Relaxed surfaces of La6Nd4Ir23 (P-3m1)

Miller indices refer to the conventional cell with roughly a = 5.4 Å, c = 48.7 Å. A slab's termination, or an adsorbate's site, needn't be the most stable one. Unless it was free, the lattice is the bulk crystal's, which may come from another functional.

A (0001) slab with O added as an adsorbate (92 Ir, 24 La, 16 Nd and 1 O atoms), relaxed in RPBE with the first 123 atoms held:
133
Lattice="5.4639 0 0 0 9.4637 0 0 0 64.9436" pbc="T T F"
Ir 2.732 1.606 6.721
La 0 0.261 7.057
La 2.732 4.512 7.16
Ir 2.732 9.41 8.817
Ir 1.367 2.359 8.91
Ir 4.097 2.359 8.91
Ir 0 4.746 8.88
Ir 1.328 7.067 8.911
Ir 4.136 7.067 8.911
Nd 0 0 10.511
Nd 2.732 4.732 10.511
Ir 0 3.155 11.045
Ir 2.732 7.886 11.045
Nd 2.732 1.577 11.801
Nd 0 6.309 11.801
Ir 0 1.593 13.359
Ir 1.353 3.936 13.359
Ir 4.111 3.936 13.359
Ir 2.732 6.324 13.359
Ir 1.379 8.667 13.359
Ir 4.085 8.667 13.359
Ir 0 0 15.471
La 2.732 1.577 15.507
Ir 0 3.155 15.544
Ir 2.732 4.732 15.471
La 0 6.309 15.507
Ir 2.732 7.886 15.544
Ir 0 1.562 17.655
Ir 1.379 3.951 17.655
Ir 4.085 3.951 17.655
Ir 2.732 6.294 17.655
Ir 1.353 8.683 17.655
Ir 4.111 8.683 17.655
Nd 2.732 1.577 19.214
Nd 0 6.309 19.214
Ir 0 0 19.97
Ir 2.732 4.732 19.97
Nd 0 3.155 20.504
Nd 2.732 7.886 20.504
Ir 1.379 0.796 22.146
Ir 4.085 0.796 22.146
Ir 2.732 3.14 22.146
Ir 1.353 5.528 22.146
Ir 4.11 5.528 22.146
Ir 0 7.872 22.146
La 0 3.155 23.874
La 2.732 7.886 23.874
Ir 2.732 1.577 24.443
Ir 0 6.309 24.443
La 0 0 24.998
La 2.732 4.732 24.998
Ir 2.732 0 26.702
Ir 1.366 2.366 26.702
Ir 4.098 2.366 26.702
Ir 0 4.732 26.702
Ir 1.366 7.098 26.702
Ir 4.098 7.098 26.702
La 0 0 28.407
La 2.732 4.732 28.407
Ir 0 3.155 28.962
Ir 2.732 7.886 28.962
La 2.732 1.577 29.531
La 0 6.309 29.531
Ir 0 1.592 31.259
Ir 1.353 3.936 31.259
Ir 4.11 3.936 31.259
Ir 2.732 6.324 31.259
Ir 1.379 8.668 31.259
Ir 4.085 8.668 31.259
Nd 2.732 1.577 32.901
Nd 0 6.309 32.901
Ir 0 0 33.435
Ir 2.732 4.732 33.435
Nd 0 3.155 34.191
Nd 2.732 7.886 34.191
Ir 1.353 0.781 35.749
Ir 4.111 0.781 35.749
Ir 2.732 3.17 35.749
Ir 1.379 5.513 35.749
Ir 4.085 5.513 35.749
Ir 0 7.902 35.749
Ir 0 0 37.934
Ir 2.732 1.577 37.861
La 0 3.155 37.897
Ir 2.732 4.732 37.934
Ir 0 6.309 37.861
La 2.732 7.886 37.897
Ir 1.379 0.796 40.046
Ir 4.085 0.796 40.046
Ir 2.732 3.139 40.046
Ir 1.353 5.528 40.046
Ir 4.111 5.528 40.046
Ir 0 7.871 40.046
Nd 0 3.155 41.604
Nd 2.732 7.886 41.604
Ir 2.732 1.577 42.36
Ir 0 6.309 42.36
Nd 0 0 42.894
Nd 2.732 4.732 42.894
Ir 1.354 2.373 44.538
Ir 4.11 2.373 44.538
Ir 0 4.718 44.538
Ir 1.378 7.105 44.538
Ir 4.086 7.105 44.538
Ir 2.732 9.45 44.538
La 0 0 46.26
La 2.732 4.732 46.26
Ir 0 3.155 46.835
Ir 2.732 7.886 46.835
La 2.732 1.577 47.384
La 0 6.309 47.384
Ir 0 1.577 49.09
Ir 1.367 3.944 49.09
Ir 4.097 3.944 49.09
Ir 2.732 6.308 49.09
Ir 1.365 8.675 49.09
Ir 4.099 8.675 49.09
La 2.732 1.577 50.783
La 0 6.309 50.783
Ir 0 0 51.354
Ir 2.732 4.732 51.354
La 0 3.155 51.925
La 2.732 7.886 51.925
Ir 1.458 0.803 53.434
Ir 2.774 3.113 53.52
Ir 4.103 0.774 53.558
Ir 4.046 5.586 53.631
Ir 5.414 7.911 53.612
Ir 1.52 5.473 53.728
La 0.31 2.66 55.514
Ir 0.07 6.199 55.6
La 1.966 8.746 55.8
O 1.074 1.033 56.734

A (0001) slab with O added as an adsorbate (92 Ir, 24 La, 16 Nd and 1 O atoms), relaxed in RPBE with the first 123 atoms held:
133
Lattice="5.4639 0 0 0 9.4637 0 0 0 64.9436" pbc="T T F"
Ir 2.732 1.606 6.721
La 0 0.261 7.057
La 2.732 4.512 7.16
Ir 2.732 9.41 8.817
Ir 1.367 2.359 8.91
Ir 4.097 2.359 8.91
Ir 0 4.746 8.88
Ir 1.328 7.067 8.911
Ir 4.136 7.067 8.911
Nd 0 0 10.511
Nd 2.732 4.732 10.511
Ir 0 3.155 11.045
Ir 2.732 7.886 11.045
Nd 2.732 1.577 11.801
Nd 0 6.309 11.801
Ir 0 1.593 13.359
Ir 1.353 3.936 13.359
Ir 4.111 3.936 13.359
Ir 2.732 6.324 13.359
Ir 1.379 8.667 13.359
Ir 4.085 8.667 13.359
Ir 0 0 15.471
La 2.732 1.577 15.507
Ir 0 3.155 15.544
Ir 2.732 4.732 15.471
La 0 6.309 15.507
Ir 2.732 7.886 15.544
Ir 0 1.562 17.655
Ir 1.379 3.951 17.655
Ir 4.085 3.951 17.655
Ir 2.732 6.294 17.655
Ir 1.353 8.683 17.655
Ir 4.111 8.683 17.655
Nd 2.732 1.577 19.214
Nd 0 6.309 19.214
Ir 0 0 19.97
Ir 2.732 4.732 19.97
Nd 0 3.155 20.504
Nd 2.732 7.886 20.504
Ir 1.379 0.796 22.146
Ir 4.085 0.796 22.146
Ir 2.732 3.14 22.146
Ir 1.353 5.528 22.146
Ir 4.11 5.528 22.146
Ir 0 7.872 22.146
La 0 3.155 23.874
La 2.732 7.886 23.874
Ir 2.732 1.577 24.443
Ir 0 6.309 24.443
La 0 0 24.998
La 2.732 4.732 24.998
Ir 2.732 0 26.702
Ir 1.366 2.366 26.702
Ir 4.098 2.366 26.702
Ir 0 4.732 26.702
Ir 1.366 7.098 26.702
Ir 4.098 7.098 26.702
La 0 0 28.407
La 2.732 4.732 28.407
Ir 0 3.155 28.962
Ir 2.732 7.886 28.962
La 2.732 1.577 29.531
La 0 6.309 29.531
Ir 0 1.592 31.259
Ir 1.353 3.936 31.259
Ir 4.11 3.936 31.259
Ir 2.732 6.324 31.259
Ir 1.379 8.668 31.259
Ir 4.085 8.668 31.259
Nd 2.732 1.577 32.901
Nd 0 6.309 32.901
Ir 0 0 33.435
Ir 2.732 4.732 33.435
Nd 0 3.155 34.191
Nd 2.732 7.886 34.191
Ir 1.353 0.781 35.749
Ir 4.111 0.781 35.749
Ir 2.732 3.17 35.749
Ir 1.379 5.513 35.749
Ir 4.085 5.513 35.749
Ir 0 7.902 35.749
Ir 0 0 37.934
Ir 2.732 1.577 37.861
La 0 3.155 37.897
Ir 2.732 4.732 37.934
Ir 0 6.309 37.861
La 2.732 7.886 37.897
Ir 1.379 0.796 40.046
Ir 4.085 0.796 40.046
Ir 2.732 3.139 40.046
Ir 1.353 5.528 40.046
Ir 4.111 5.528 40.046
Ir 0 7.871 40.046
Nd 0 3.155 41.604
Nd 2.732 7.886 41.604
Ir 2.732 1.577 42.36
Ir 0 6.309 42.36
Nd 0 0 42.894
Nd 2.732 4.732 42.894
Ir 1.354 2.373 44.538
Ir 4.11 2.373 44.538
Ir 0 4.718 44.538
Ir 1.378 7.105 44.538
Ir 4.086 7.105 44.538
Ir 2.732 9.45 44.538
La 0 0 46.26
La 2.732 4.732 46.26
Ir 0 3.155 46.835
Ir 2.732 7.886 46.835
La 2.732 1.577 47.384
La 0 6.309 47.384
Ir 0 1.577 49.09
Ir 1.367 3.944 49.09
Ir 4.097 3.944 49.09
Ir 2.732 6.308 49.09
Ir 1.365 8.675 49.09
Ir 4.099 8.675 49.09
La 2.732 1.577 50.783
La 0 6.309 50.783
Ir 0 0 51.354
Ir 2.732 4.732 51.354
La 0 3.155 51.925
La 2.732 7.886 51.925
Ir 1.398 0.783 53.58
Ir 4.066 0.783 53.58
Ir 2.732 3.134 53.576
Ir 1.418 5.511 53.678
Ir 4.046 5.511 53.678
Ir 0 7.938 53.685
La 0 3.22 55.234
La 2.732 7.835 55.396
Ir 0 6.319 55.727
O 0 6.382 57.513

A (0001) slab (92 Ir, 24 La and 16 Nd atoms), relaxed in RPBE with the first 123 atoms held:
132
Lattice="5.4639 0 0 0 9.4637 0 0 0 64.9436" pbc="T T F"
Ir 2.732 1.606 6.721
La 0 0.261 7.057
La 2.732 4.512 7.16
Ir 2.732 9.41 8.817
Ir 1.367 2.359 8.91
Ir 4.097 2.359 8.91
Ir 0 4.746 8.88
Ir 1.328 7.067 8.911
Ir 4.136 7.067 8.911
Nd 0 0 10.511
Nd 2.732 4.732 10.511
Ir 0 3.155 11.045
Ir 2.732 7.886 11.045
Nd 2.732 1.577 11.801
Nd 0 6.309 11.801
Ir 0 1.593 13.359
Ir 1.353 3.936 13.359
Ir 4.111 3.936 13.359
Ir 2.732 6.324 13.359
Ir 1.379 8.667 13.359
Ir 4.085 8.667 13.359
Ir 0 0 15.471
La 2.732 1.577 15.507
Ir 0 3.155 15.544
Ir 2.732 4.732 15.471
La 0 6.309 15.507
Ir 2.732 7.886 15.544
Ir 0 1.562 17.655
Ir 1.379 3.951 17.655
Ir 4.085 3.951 17.655
Ir 2.732 6.294 17.655
Ir 1.353 8.683 17.655
Ir 4.111 8.683 17.655
Nd 2.732 1.577 19.214
Nd 0 6.309 19.214
Ir 0 0 19.97
Ir 2.732 4.732 19.97
Nd 0 3.155 20.504
Nd 2.732 7.886 20.504
Ir 1.379 0.796 22.146
Ir 4.085 0.796 22.146
Ir 2.732 3.14 22.146
Ir 1.353 5.528 22.146
Ir 4.11 5.528 22.146
Ir 0 7.872 22.146
La 0 3.155 23.874
La 2.732 7.886 23.874
Ir 2.732 1.577 24.443
Ir 0 6.309 24.443
La 0 0 24.998
La 2.732 4.732 24.998
Ir 2.732 0 26.702
Ir 1.366 2.366 26.702
Ir 4.098 2.366 26.702
Ir 0 4.732 26.702
Ir 1.366 7.098 26.702
Ir 4.098 7.098 26.702
La 0 0 28.407
La 2.732 4.732 28.407
Ir 0 3.155 28.962
Ir 2.732 7.886 28.962
La 2.732 1.577 29.531
La 0 6.309 29.531
Ir 0 1.592 31.259
Ir 1.353 3.936 31.259
Ir 4.11 3.936 31.259
Ir 2.732 6.324 31.259
Ir 1.379 8.668 31.259
Ir 4.085 8.668 31.259
Nd 2.732 1.577 32.901
Nd 0 6.309 32.901
Ir 0 0 33.435
Ir 2.732 4.732 33.435
Nd 0 3.155 34.191
Nd 2.732 7.886 34.191
Ir 1.353 0.781 35.749
Ir 4.111 0.781 35.749
Ir 2.732 3.17 35.749
Ir 1.379 5.513 35.749
Ir 4.085 5.513 35.749
Ir 0 7.902 35.749
Ir 0 0 37.934
Ir 2.732 1.577 37.861
La 0 3.155 37.897
Ir 2.732 4.732 37.934
Ir 0 6.309 37.861
La 2.732 7.886 37.897
Ir 1.379 0.796 40.046
Ir 4.085 0.796 40.046
Ir 2.732 3.139 40.046
Ir 1.353 5.528 40.046
Ir 4.111 5.528 40.046
Ir 0 7.871 40.046
Nd 0 3.155 41.604
Nd 2.732 7.886 41.604
Ir 2.732 1.577 42.36
Ir 0 6.309 42.36
Nd 0 0 42.894
Nd 2.732 4.732 42.894
Ir 1.354 2.373 44.538
Ir 4.11 2.373 44.538
Ir 0 4.718 44.538
Ir 1.378 7.105 44.538
Ir 4.086 7.105 44.538
Ir 2.732 9.45 44.538
La 0 0 46.26
La 2.732 4.732 46.26
Ir 0 3.155 46.835
Ir 2.732 7.886 46.835
La 2.732 1.577 47.384
La 0 6.309 47.384
Ir 0 1.577 49.09
Ir 1.367 3.944 49.09
Ir 4.097 3.944 49.09
Ir 2.732 6.308 49.09
Ir 1.365 8.675 49.09
Ir 4.099 8.675 49.09
La 2.732 1.577 50.783
La 0 6.309 50.783
Ir 0 0 51.354
Ir 2.732 4.732 51.354
La 0 3.155 51.925
La 2.732 7.886 51.925
Ir 1.394 0.808 53.571
Ir 4.072 0.81 53.568
Ir 2.734 3.135 53.587
Ir 1.378 5.514 53.572
Ir 4.087 5.511 53.578
Ir 0.002 7.936 53.658
La 0.017 3.345 55.274
La 2.735 7.675 55.376
Ir 0.002 6.272 55.733
